Relaxed point defects in LiCu2SbS4 (I-42m)

Each is one defect in a periodic cell, named by the atoms that it adds and removes. Nearby atoms may have rearranged, and its site needn't be the most stable one. Unless it was free, the lattice is the bulk crystal's, which may come from another functional.

Cu in place of one S atom (Cu13Li6S23Sb6, charge -3), relaxed in r2SCAN:
48
Lattice="2.7453 -8.2358 -5.3317 2.7453 8.2358 -5.3317 8.2358 -2.7453 5.3317" pbc="T T T"
S 4.942 -0.321 -8.984
Cu 5.589 -2.355 -8.068
Cu 8.438 -0.202 -7.629
Cu 4.8 2.875 -7.53
S 4.232 -3.943 -6.942
S 6.959 -1.354 -6.506
S 3.785 1.424 -6.246
Sb 5.244 -5.651 -5.403
Li 2.787 -2.789 -5.408
Li 8.18 2.642 -5.412
Li 8.38 -2.853 -5.306
Sb 11.032 -0.09 -5.321
Sb 5.479 0.026 -5.164
S 6.908 -4.327 -4.18
S 4.152 4.395 -3.865
S 4.142 -1.486 -3.806
S 9.643 -1.373 -3.822
S 6.836 1.42 -3.767
Cu 3.679 -6.967 -3.217
Cu 5.367 -3.199 -2.919
Cu 8.303 -5.572 -2.839
Cu 5.468 2.933 -2.661
Cu 11.132 -2.668 -2.585
Cu 2.745 -0.054 -2.65
Cu 8.121 -0.086 -2.593
Cu 10.85 2.726 -2.639
S 4.284 -5.125 -2.123
S 9.645 -9.47 -1.613
S 9.657 -4.17 -1.577
S 6.754 -1.66 -1.598
S 4.056 1.47 -1.583
S 1.448 -1.532 -1.484
S 6.99 4.144 -1.499
S 7.014 -6.845 -1.378
S 9.497 1.338 -1.391
Li 5.454 0.014 -0.23
Sb 3.005 -2.873 -0.096
Sb 8.25 -2.805 -0.093
Sb 8.436 2.956 0.14
Li 10.776 0.264 0.376
S 6.872 1.36 1.17
S 9.545 -6.859 1.445
S 6.806 -4.108 1.356
S 4.032 -1.158 1.367
S 9.49 -1.478 1.536
Cu 5.452 -2.619 2.521
Cu 8.316 0.206 2.533
Li 8.258 -2.776 4.862

Cu in place of one Sb atom (Cu13Li6S24Sb5, charge -4), relaxed in r2SCAN:
48
Lattice="2.7453 -8.2358 -5.3317 2.7453 8.2358 -5.3317 8.2358 -2.7453 5.3317" pbc="T T T"
Li 5.516 -0.015 -10.55
Cu 5.577 -2.64 -7.877
Cu 8.153 -0.049 -7.934
Cu 5.392 2.772 -7.95
S 4.161 -4.158 -6.797
S 4.213 1.342 -6.713
S 6.768 -1.239 -6.645
Sb 5.522 -5.54 -5.354
Li 2.833 -2.667 -5.355
Li 8.162 -2.658 -5.393
Li 2.836 2.672 -5.368
Sb 5.525 5.432 -5.352
Cu 5.442 0.045 -5.298
Sb 11.017 -0.024 -5.298
Li 8.175 2.617 -5.28
S 4.157 -1.348 -3.982
S 6.781 1.303 -3.953
S 6.853 -4.126 -3.915
S 9.567 -1.341 -3.859
S 4.077 4.164 -3.861
S 4.133 -6.808 -3.824
S 12.366 -4.102 -3.746
Cu 5.476 2.704 -2.798
Cu 8.227 -5.5 -2.697
Cu 5.411 -2.698 -2.728
Cu 11.066 -2.609 -2.656
Cu 2.77 -0.102 -2.727
Cu 8.101 0.027 -2.705
Cu 8.21 5.489 -2.659
Cu 10.966 2.722 -2.613
S 4.2 -4.188 -1.454
S 9.611 -4.1 -1.482
S 6.852 -1.429 -1.505
S 4.111 1.329 -1.521
S 6.807 4.089 -1.468
S 9.676 -9.688 -1.445
S 6.905 -6.894 -1.432
S 1.343 -1.363 -1.39
S 9.579 1.309 -1.434
Li 5.503 -0.016 -0.053
Sb 8.219 -2.786 -0.012
Sb 8.282 2.803 -0.016
S 9.653 -6.776 1.415
S 9.624 -1.418 1.414
S 4.103 -1.343 1.443
S 6.891 1.366 1.397
S 6.835 -4.173 1.452
Cu 8.265 -0.04 2.651

Cu in place of one Sb atom (Cu13Li6S24Sb5, charge -2, atomic moments summing to 1.7 μB), relaxed in r2SCAN:
48
Lattice="2.7453 -8.2358 -5.3317 2.7453 8.2358 -5.3317 8.2358 -2.7453 5.3317" pbc="T T T"
Li 5.49 -0.005 -10.58
Cu 5.558 -2.668 -7.934
Cu 8.144 -0.084 -7.936
Cu 5.403 2.694 -7.917
S 4.15 -4.146 -6.79
S 6.762 -1.297 -6.664
S 4.217 1.267 -6.676
Li 8.155 -2.68 -5.359
Li 2.819 2.654 -5.361
Sb 5.487 -5.529 -5.345
Li 2.808 -2.69 -5.338
Cu 5.541 0.04 -5.288
Sb 10.978 -0.004 -5.315
Li 8.183 2.673 -5.302
Sb 5.491 5.473 -5.326
S 4.179 -1.316 -4.032
S 6.82 1.333 -3.95
S 6.818 -4.141 -3.891
S 9.627 -1.357 -3.881
S 4.131 4.151 -3.876
S 4.128 -6.828 -3.817
S 12.329 -4.131 -3.798
Cu 5.395 -2.691 -2.759
Cu 8.22 -5.488 -2.691
Cu 2.831 -0.093 -2.738
Cu 8.165 0.026 -2.737
Cu 5.55 2.7 -2.731
Cu 8.226 5.475 -2.665
Cu 11.054 -2.661 -2.599
Cu 10.982 2.726 -2.645
S 6.892 -6.911 -1.459
S 4.099 -4.088 -1.45
S 9.575 -4.095 -1.455
S 6.864 -1.414 -1.51
S 4.102 1.384 -1.525
S 9.601 -9.607 -1.422
S 1.395 -1.376 -1.42
S 9.597 1.342 -1.434
S 6.852 4.107 -1.421
Li 5.494 0.004 -0.079
Sb 8.216 -2.742 -0.017
Sb 8.269 2.765 -0.009
S 9.618 -6.876 1.439
S 6.871 -4.124 1.44
S 4.099 -1.371 1.431
S 6.879 1.384 1.404
S 9.594 -1.428 1.457
Cu 8.254 -0.01 2.648

Cu in place of one Sb atom (Cu13Li6S24Sb5, charge -3, atomic moments summing to 0.9 μB), relaxed in r2SCAN:
48
Lattice="2.7453 -8.2358 -5.3317 2.7453 8.2358 -5.3317 8.2358 -2.7453 5.3317" pbc="T T T"
Li 5.499 0.006 -10.567
Cu 5.399 2.743 -7.96
Cu 5.568 -2.644 -7.938
Cu 8.148 -0.083 -7.95
S 4.154 -4.133 -6.798
S 6.758 -1.263 -6.666
S 4.242 1.31 -6.716
Li 2.836 -2.655 -5.355
Li 8.134 -2.651 -5.356
Li 2.828 2.635 -5.377
Sb 5.497 -5.515 -5.347
Cu 5.471 0.031 -5.305
Sb 10.985 0.001 -5.31
Li 8.171 2.628 -5.297
Sb 5.492 5.454 -5.311
S 4.181 -1.342 -3.979
S 6.802 1.314 -3.959
S 6.833 -4.133 -3.881
S 9.607 -1.338 -3.877
S 4.106 4.137 -3.867
S 4.136 -6.806 -3.819
S 12.338 -4.108 -3.785
Cu 8.244 -5.488 -2.688
Cu 5.404 -2.71 -2.727
Cu 2.816 -0.102 -2.715
Cu 8.118 0.019 -2.718
Cu 5.536 2.696 -2.744
Cu 8.227 5.457 -2.659
Cu 11.079 -2.62 -2.633
Cu 10.986 2.7 -2.627
S 6.908 -6.914 -1.469
S 9.597 -4.077 -1.471
S 6.849 -1.423 -1.509
S 4.097 1.372 -1.516
S 9.609 -9.617 -1.433
S 4.108 -4.116 -1.419
S 1.38 -1.394 -1.39
S 9.591 1.305 -1.436
S 6.817 4.107 -1.425
Li 5.496 0.001 -0.08
Sb 8.211 -2.76 -0.005
Sb 8.283 2.779 -0.024
S 9.638 -6.825 1.392
S 4.106 -1.375 1.43
S 6.892 1.38 1.393
S 6.855 -4.172 1.455
S 9.614 -1.437 1.461
Cu 8.264 -0.023 2.649

Cu in place of one Sb atom (Cu13Li6S24Sb5, charge -5, atomic moments summing to 0.9 μB), relaxed in r2SCAN:
48
Lattice="2.7453 -8.2358 -5.3317 2.7453 8.2358 -5.3317 8.2358 -2.7453 5.3317" pbc="T T T"
Li 5.48 -0.021 -10.399
Cu 5.621 -2.673 -7.975
Cu 8.197 -0.037 -7.892
Cu 5.445 2.743 -7.924
S 4.155 -4.143 -6.809
S 6.762 -1.265 -6.683
S 4.247 1.293 -6.725
Sb 5.479 -5.536 -5.357
Li 8.177 -2.631 -5.4
Li 2.875 2.71 -5.448
Li 2.794 -2.698 -5.307
Cu 5.442 -0.015 -5.301
Li 8.144 2.635 -5.154
S 6.852 -4.111 -3.976
S 4.139 -1.371 -3.949
S 9.629 -1.337 -3.922
S 6.753 1.254 -3.929
S 4.158 4.169 -3.949
S 4.146 -6.812 -3.809
S 12.309 -4.157 -3.718
Cu 8.152 -0.008 -2.753
Cu 5.519 2.715 -2.783
Cu 8.186 -5.486 -2.693
Cu 5.399 -2.747 -2.702
Cu 2.742 -0.085 -2.715
Cu 11.06 -2.617 -2.643
Cu 10.97 2.762 -2.595
Cu 8.257 5.474 -2.601
S 9.585 -4.086 -1.479
S 6.853 -1.419 -1.514
S 9.566 1.315 -1.47
S 4.101 1.369 -1.531
S 6.742 -6.711 -1.409
S 4.295 -4.286 -1.402
S 1.152 -1.155 -1.409
S 6.819 4.085 -1.449
Sb 2.808 -2.688 -0.153
Sb 8.285 -8.208 -0.116
Sb 8.196 -2.776 -0.01
Li 5.47 -0.025 -0.049
Sb 8.248 2.743 0.011
S 9.653 -1.378 1.326
S 6.828 -4.163 1.449
S 6.834 1.32 1.447
S 9.618 -6.811 1.468
S 4.167 -1.338 1.505
Cu 8.273 -0.088 2.645
S 7.096 -1.596 3.921

Cu in place of one Sb atom (Cu13Li6S24Sb5, charge -1, atomic moments summing to 0.8 μB), loosely relaxed in r2SCAN:
48
Lattice="2.7453 -8.2358 -5.3317 2.7453 8.2358 -5.3317 8.2358 -2.7453 5.3317" pbc="T T T"
Li 5.49 0 -10.591
Cu 5.562 -2.665 -7.962
Cu 8.124 -0.092 -7.953
Cu 5.398 2.681 -7.94
S 4.154 -4.144 -6.795
S 6.724 -1.276 -6.69
S 4.241 1.242 -6.709
Li 2.827 2.644 -5.361
Sb 5.498 -5.51 -5.349
Li 2.823 -2.684 -5.331
Li 8.14 -2.659 -5.348
Cu 5.54 0.047 -5.295
Li 8.18 2.668 -5.284
Sb 5.493 5.483 -5.324
S 4.205 -1.303 -4.017
S 6.816 -4.125 -3.882
S 9.629 -1.343 -3.879
S 6.799 1.316 -3.931
S 4.137 4.146 -3.877
S 4.14 -6.813 -3.835
S 12.315 -4.147 -3.83
Cu 8.213 -5.484 -2.685
Cu 5.383 -2.701 -2.736
Cu 2.836 -0.102 -2.725
Cu 8.164 0.027 -2.729
Cu 5.55 2.706 -2.719
Cu 8.235 5.472 -2.672
Cu 11.061 -2.66 -2.623
Cu 10.982 2.721 -2.648
S 9.582 -4.094 -1.455
S 6.869 -1.42 -1.492
S 4.103 1.386 -1.51
S 9.603 -9.604 -1.427
S 6.885 -6.912 -1.45
S 4.091 -4.1 -1.437
S 1.393 -1.379 -1.424
S 9.595 1.352 -1.431
S 6.856 4.116 -1.418
Li 5.489 -0.002 -0.06
Sb 8.239 -8.23 0.007
Sb 8.22 -2.747 -0.015
Sb 8.245 2.744 -0.012
S 9.62 -6.875 1.44
S 6.884 -4.119 1.442
S 6.872 1.379 1.418
S 4.091 -1.373 1.454
S 9.608 -1.437 1.451
Cu 8.264 -0.016 2.642

Sb in place of one S atom (Cu12Li6S23Sb7, charge -1), loosely relaxed in r2SCAN:
48
Lattice="2.7453 -8.2358 -5.3317 2.7453 8.2358 -5.3317 8.2358 -2.7453 5.3317" pbc="T T T"
Cu 5.509 -2.703 -8.078
Cu 8.336 -0.192 -7.906
Cu 5.259 2.797 -7.865
S 4.18 -4.055 -6.818
S 6.844 -1.441 -6.711
S 4.019 1.307 -6.662
Sb 5.483 -5.497 -5.337
Li 2.778 -2.753 -5.317
Li 8.336 -2.712 -5.325
Sb 5.502 -0.017 -5.31
Li 2.742 2.808 -5.267
S 6.928 -4.079 -3.979
S 12.32 -4.116 -3.938
S 4.155 -1.349 -3.863
S 9.665 -1.318 -3.88
S 6.885 1.369 -3.908
S 4.193 4.212 -3.94
Sb 3.931 -7.049 -3.785
Cu 8.15 -5.509 -2.67
Cu 5.497 -2.823 -2.698
Cu 10.955 -2.782 -2.665
Cu 8.222 -0.01 -2.651
Cu 2.79 0.073 -2.671
Cu 5.557 2.818 -2.728
Cu 10.932 2.809 -2.582
S 9.607 -9.518 -1.468
S 6.808 -6.919 -1.478
S 4.074 -4.2 -1.52
S 1.463 -1.367 -1.485
S 6.86 -1.422 -1.459
S 4.175 1.465 -1.498
S 6.917 4.13 -1.455
S 9.563 -4.15 -1.442
S 9.574 1.39 -1.411
Li 10.746 5.256 -0.314
Li 5.487 -5.497 -0.069
Sb 8.275 -8.142 0.019
Sb 2.878 -2.686 -0.03
Sb 8.248 -2.739 -0.006
Li 5.481 0.032 -0.04
Sb 8.179 2.723 0.026
S 6.873 -4.118 1.398
S 9.567 -6.759 1.523
S 4.249 -1.386 1.485
S 9.585 -1.371 1.456
S 6.836 1.382 1.459
Cu 5.584 -2.765 2.705
Cu 8.284 0.059 2.669

Sb in place of one Li atom (Cu12Li5S24Sb7, charge +2), loosely relaxed in r2SCAN:
48
Lattice="2.7453 -8.2358 -5.3317 2.7453 8.2358 -5.3317 8.2358 -2.7453 5.3317" pbc="T T T"
Cu 5.553 -2.771 -7.968
Cu 8.26 -0.033 -7.963
Cu 5.431 2.763 -7.963
S 4.135 -4.134 -6.772
S 6.857 -1.36 -6.757
S 4.131 1.354 -6.754
Sb 5.571 -5.437 -5.393
Li 8.239 -2.742 -5.328
Sb 5.502 0.001 -5.324
Sb 10.871 0.076 -5.289
Li 8.241 2.752 -5.31
Sb 5.583 5.379 -5.29
S 6.857 -4.124 -3.879
S 4.156 -1.371 -3.916
S 9.601 -1.354 -3.869
S 6.859 1.358 -3.892
S 4.129 4.113 -3.892
S 4.19 -6.775 -3.784
S 12.204 -4.251 -3.683
Cu 8.215 -5.473 -2.668
Cu 5.517 -2.745 -2.676
Cu 2.793 0.032 -2.724
Cu 8.207 -0.008 -2.656
Cu 5.511 2.735 -2.681
Cu 10.965 2.714 -2.684
Cu 8.21 5.482 -2.677
Cu 10.927 -2.692 -2.598
S 9.463 -9.404 -1.602
S 1.569 -1.536 -1.593
S 6.846 -6.833 -1.455
S 4.15 -4.139 -1.466
S 4.127 1.372 -1.464
S 9.56 -4.109 -1.417
S 6.866 -1.388 -1.439
S 9.59 1.372 -1.45
S 6.869 4.112 -1.449
Sb 10.945 5.446 -0.053
Li 10.983 -5.474 -0.017
Sb 8.214 -2.742 0
Li 5.486 -0.018 -0.014
Li 10.967 -0.013 -0.007
Sb 8.164 2.681 -0.047
S 9.598 -6.881 1.422
S 4.089 -1.387 1.435
S 9.596 -1.398 1.436
S 6.838 1.391 1.436
S 6.882 -4.095 1.462
Cu 8.301 0.051 2.591

Sb in place of one Cu atom (Cu11Li6S24Sb7, charge +2), relaxed in r2SCAN:
48
Lattice="2.7453 -8.2358 -5.3317 2.7453 8.2358 -5.3317 8.2358 -2.7453 5.3317" pbc="T T T"
Cu 5.466 -2.76 -8.023
Sb 5.449 2.732 -8.012
Cu 8.268 -0.072 -7.932
S 4.125 -4.158 -6.818
S 6.835 -1.398 -6.784
S 3.92 1.121 -6.541
Sb 5.589 -5.446 -5.443
Sb 10.882 -0.024 -5.423
Li 8.26 -2.747 -5.317
Sb 5.556 -0.115 -5.219
Li 8.304 2.7 -5.211
Sb 5.473 5.567 -5.232
S 4.304 -7.054 -4.098
S 6.858 -4.146 -3.888
S 12.355 -4.13 -3.92
S 4.115 -1.411 -3.852
S 9.628 -1.324 -3.865
S 6.855 1.353 -3.853
S 4.16 4.129 -3.864
Cu 8.212 -5.523 -2.694
Cu 10.926 -2.816 -2.728
Cu 5.601 -2.696 -2.698
Cu 2.748 0.002 -2.675
Cu 5.528 2.755 -2.656
Cu 8.25 0.03 -2.638
Cu 10.901 2.805 -2.606
Cu 8.235 5.501 -2.626
S 9.586 -9.546 -1.467
S 6.813 -6.838 -1.459
S 9.53 -4.118 -1.485
S 1.44 -1.429 -1.488
S 4.139 1.367 -1.492
S 6.913 -1.359 -1.423
S 9.602 1.388 -1.397
S 6.885 4.113 -1.428
S 4.318 -3.954 -1.267
Li 11.038 -5.399 -0.142
Sb 8.239 -2.75 0.004
Li 5.505 0.008 -0.016
Sb 8.221 2.748 0.007
Li 10.905 0.039 0.117
S 9.388 -6.618 1.217
S 6.867 1.388 1.428
S 6.859 -4.057 1.465
S 4.153 -1.363 1.474
S 9.576 -1.414 1.473
Cu 8.234 0.009 2.618
Li 8.175 -2.827 5.18

One interstitial Li atom (Cu24Li13S48Sb12, charge +1), relaxed in r2SCAN:
97
Lattice="-8.2358 -8.2358 -5.3317 8.2358 -8.2358 -5.3317 5.4905 -5.4905 10.6635" pbc="T T T"
S 1.403 -15.079 -9.214
Cu -0.004 -13.735 -8.008
S 1.368 -17.822 -6.763
S -1.356 -15.098 -6.765
S 1.343 -12.33 -6.792
Li 2.627 -13.735 -5.343
Sb -5.484 -10.978 -5.326
Sb -0.017 -10.992 -5.34
Sb 5.488 -10.807 -5.334
Li -8.207 -8.222 -5.32
Li -2.746 -8.24 -5.331
S 1.348 -15.145 -3.883
S -1.352 -12.378 -3.908
S 4.173 -12.323 -3.937
S 1.371 -9.656 -3.91
S -4.119 -9.633 -3.886
S -1.345 -6.871 -3.885
S 4.126 -6.857 -3.884
S 4.093 -17.909 -3.84
S 6.884 -9.58 -3.84
Cu 2.726 -16.505 -2.655
Cu -0.006 -13.751 -2.664
Cu -2.744 -11.031 -2.69
Cu 2.744 -11.004 -2.668
Cu 8.255 -10.975 -2.652
Cu 0.023 -8.273 -2.683
Cu -5.491 -8.245 -2.674
Cu -2.744 -5.506 -2.714
Cu 2.742 -5.496 -2.661
Cu 5.494 -13.756 -2.619
Cu 5.488 -8.216 -2.641
S 1.391 -12.395 -1.457
S 6.88 -12.373 -1.457
S -1.341 -9.674 -1.489
S 4.111 -9.614 -1.45
S 1.394 -6.908 -1.453
S 4.094 -15.111 -1.444
S -4.062 -6.925 -1.4
S -1.425 -4.084 -1.398
S 4.094 -4.107 -1.437
Li 5.484 -16.49 0.002
Sb 2.742 -13.743 0.002
Sb 8.229 -13.74 -0.01
Li 0.026 -11.036 0.002
Li 5.489 -10.997 -0.002
Sb -2.746 -8.444 0
Sb 2.75 -8.263 -0.005
Sb 8.218 -8.247 0.004
Li -2.741 -5.51 0.001
Li 0.116 -5.499 0.008
Li 5.471 -5.503 -0.002
S 4.095 -17.871 1.441
S 1.385 -15.097 1.44
S 6.861 -15.083 1.434
S -1.389 -12.389 1.445
S 4.096 -12.376 1.434
S 9.569 -12.365 1.425
S 1.379 -9.61 1.43
S 6.866 -9.609 1.443
S -1.426 -6.936 1.399
S 4.097 -6.902 1.434
S 1.406 -4.098 1.457
Cu 8.218 -16.468 2.644
Cu 10.972 -13.711 2.634
Cu 2.739 -16.485 2.665
Cu -0.005 -13.748 2.67
Cu 5.474 -13.732 2.663
Cu -2.745 -11.032 2.696
Cu 2.736 -10.996 2.662
Cu 8.216 -10.996 2.668
Cu 0.009 -8.257 2.667
Cu 5.482 -8.251 2.669
Cu 2.751 -5.516 2.665
S 9.573 -15.066 3.839
S 4.116 -15.117 3.886
S 1.354 -12.354 3.888
S 12.326 -12.375 3.912
S 6.826 -12.345 3.891
S -1.366 -9.637 3.889
S 4.116 -9.634 3.888
S 9.606 -9.65 3.893
S 1.352 -6.861 3.882
S 6.843 -6.868 3.892
S 4.134 -4.158 3.892
Li 8.209 -13.703 5.335
Sb 0.005 -10.988 5.327
Sb 5.479 -10.982 5.335
Sb 10.975 -10.997 5.34
Li 8.229 -8.25 5.339
Li 2.741 -8.242 5.329
Sb 5.491 -5.51 5.337
Li 2.727 -2.786 5.318
S 1.353 -9.628 6.775
S 6.841 -9.637 6.78
S 4.125 -6.859 6.776
Cu 5.493 -8.246 7.996
S 6.867 -6.891 9.233

One Cu vacancy (Cu23Li12S48Sb12, charge -1), loosely relaxed in r2SCAN:
95
Lattice="-8.2358 -8.2358 -5.3317 8.2358 -8.2358 -5.3317 5.4905 -5.4905 10.6635" pbc="T T T"
Li 0.02 -16.424 -10.61
S 1.385 -15.022 -9.186
S -1.304 -15.118 -6.804
S -4.131 -12.321 -6.786
S 1.296 -12.332 -6.8
Li -2.703 -13.752 -5.382
Li 2.693 -13.698 -5.375
Sb 0.022 -10.988 -5.362
Sb 5.485 -10.983 -5.322
Li -2.752 -8.232 -5.324
Li 2.742 -8.235 -5.332
S 4.131 -17.833 -3.879
S 1.348 -15.132 -3.91
S 4.122 -12.35 -3.896
S -1.353 -12.326 -3.913
S -4.145 -9.629 -3.89
S 1.345 -9.615 -3.898
S 6.829 -9.622 -3.875
S 4.125 -6.854 -3.904
S -1.361 -6.836 -3.882
Cu 2.729 -16.477 -2.667
Cu -0.004 -13.73 -2.694
Cu 5.479 -13.735 -2.664
Cu -2.742 -10.982 -2.681
Cu 2.73 -10.984 -2.682
Cu 8.234 -10.973 -2.665
Cu -5.531 -8.227 -2.703
Cu -0.006 -8.234 -2.666
Cu -2.767 -5.487 -2.664
Cu 2.752 -5.487 -2.668
Cu 5.494 -8.212 -2.624
S -1.389 -15.081 -1.451
S 1.378 -12.375 -1.453
S 6.871 -12.367 -1.451
S -4.119 -6.888 -1.452
S 4.095 -15.094 -1.434
S -4.105 -12.363 -1.444
S -1.395 -9.591 -1.442
S 4.087 -9.598 -1.45
S 9.596 -9.599 -1.421
S 1.383 -6.873 -1.439
S -1.395 -4.106 -1.435
Sb 2.747 -19.178 0.034
Li 5.457 -16.511 0.046
Sb -2.741 -13.725 -0.001
Sb 2.735 -13.727 -0.002
Sb 8.227 -13.725 0.003
Li -0.004 -10.981 -0.002
Li 5.487 -10.978 -0.006
Li 10.977 -10.982 0.007
Sb -2.76 -8.238 0.001
Sb 2.745 -8.235 -0.002
Sb 8.2 -8.225 -0.026
Li -0.008 -5.494 0.005
Sb 2.739 -2.743 -0.007
S 1.378 -15.071 1.445
S -1.4 -12.36 1.448
S 4.1 -12.371 1.43
S 9.589 -12.372 1.446
S 1.391 -9.591 1.443
S 6.882 -9.605 1.433
S -1.393 -6.886 1.445
S 4.106 -6.872 1.429
S 1.383 -4.102 1.439
S 4.094 -17.91 1.47
S 6.888 -15.09 1.454
Cu 2.771 -16.473 2.626
Cu 5.495 -8.235 2.649
Cu 8.225 -16.5 2.709
Cu -0.009 -13.714 2.677
Cu 5.487 -13.734 2.663
Cu 10.979 -13.715 2.681
Cu -2.752 -10.978 2.693
Cu 2.747 -10.982 2.666
Cu 8.235 -10.986 2.667
Cu -0.005 -8.246 2.674
Cu 2.745 -5.492 2.661
S 4.119 -15.103 3.907
S 9.625 -15.115 3.892
S 1.36 -12.329 3.899
S 6.84 -12.34 3.889
S 12.32 -12.328 3.917
S -1.352 -9.624 3.912
S 4.134 -9.615 3.884
S 9.607 -9.628 3.894
S 1.354 -6.846 3.889
Sb 5.486 -10.978 5.331
Li 2.745 -8.232 5.332
Li 8.232 -8.231 5.329
Sb -0.018 -11.008 5.365
S 1.356 -9.611 6.756
S 6.842 -9.622 6.775
S 4.13 -6.839 6.777
Cu 5.484 -8.234 8.004
S 6.86 -6.866 9.231

One Li vacancy (Cu24Li11S48Sb12, charge -1), relaxed in r2SCAN:
95
Lattice="-8.2358 -8.2358 -5.3317 8.2358 -8.2358 -5.3317 5.4905 -5.4905 10.6635" pbc="T T T"
S 1.342 -15.133 -9.288
Cu 0.027 -13.752 -8.045
S -1.358 -15.11 -6.785
S 1.348 -12.349 -6.794
Li 2.744 -13.727 -5.348
Sb 0.002 -10.985 -5.34
Sb 5.516 -10.954 -5.3
Li 2.755 -8.234 -5.33
S 6.902 -9.578 -3.958
S 4.141 -17.839 -3.878
S 1.357 -15.115 -3.9
S -1.354 -12.338 -3.893
S 4.13 -12.347 -3.907
S -4.145 -9.634 -3.909
S 1.355 -9.626 -3.892
S -1.359 -6.843 -3.89
S 4.146 -6.843 -3.902
Cu 2.743 -16.477 -2.668
Cu 0.001 -13.73 -2.665
Cu 5.492 -13.722 -2.669
Cu -2.755 -10.981 -2.678
Cu 2.754 -10.983 -2.672
Cu 8.217 -10.956 -2.707
Cu 5.528 -8.263 -2.709
Cu -5.515 -8.216 -2.711
Cu -0.002 -8.238 -2.665
Cu -2.751 -5.483 -2.662
Cu 2.756 -5.486 -2.678
S 6.886 -12.353 -1.461
S 4.117 -9.585 -1.46
S -4.117 -6.887 -1.464
S 1.38 -17.85 -1.427
S 4.102 -15.084 -1.443
S 1.386 -12.363 -1.439
S -1.396 -9.594 -1.439
S 9.594 -9.593 -1.448
S 1.39 -6.873 -1.449
S -1.397 -4.098 -1.428
S 4.106 -4.107 -1.436
Li 0 -16.469 0.017
Li 5.492 -16.476 0.002
Sb 2.739 -13.731 0.003
Sb 8.234 -13.714 0.001
Li -0.008 -10.981 0.009
Li 5.492 -10.98 -0.009
Li 10.978 -10.977 0.001
Sb -2.759 -8.233 0
Sb 2.747 -8.242 -0.009
Sb 8.235 -8.235 -0.013
Li 0 -5.485 0.001
Li 5.493 -5.493 -0.006
Sb 2.716 -2.722 -0.036
S 4.096 -17.868 1.423
S 6.888 -15.086 1.445
S -1.391 -12.368 1.449
S 4.097 -12.365 1.437
S 1.39 -9.592 1.447
S 6.883 -9.593 1.434
S -1.389 -6.883 1.442
S 4.1 -6.882 1.436
S 1.397 -4.097 1.429
S 1.38 -15.07 1.461
S 9.607 -12.378 1.452
Cu 2.741 -16.483 2.656
Cu 8.249 -16.479 2.672
Cu -0.035 -13.75 2.705
Cu 5.49 -13.725 2.661
Cu 11.006 -13.702 2.705
Cu -2.773 -11.008 2.706
Cu 2.736 -10.985 2.678
Cu 8.248 -10.979 2.664
Cu -0.002 -8.242 2.675
Cu 5.493 -8.236 2.662
Cu 2.745 -5.486 2.656
S 4.129 -15.117 3.883
S 9.63 -15.118 3.902
S 1.344 -12.334 3.903
S 6.85 -12.336 3.887
S -1.356 -9.629 3.899
S 4.134 -9.622 3.889
S 1.355 -6.841 3.89
S 6.846 -6.848 3.9
S 4.129 -4.131 3.887
S 12.386 -12.385 3.956
Li 2.737 -13.726 5.33
Sb 5.496 -10.976 5.337
Sb 11.007 -11.006 5.299
Li 2.745 -8.23 5.333
Sb 5.485 -5.486 5.343
Sb -0.03 -11.004 5.365
S 1.362 -9.62 6.763
S 6.836 -9.613 6.792
S 4.133 -6.849 6.78
Cu 5.512 -8.214 8.039
S 6.826 -6.831 9.286
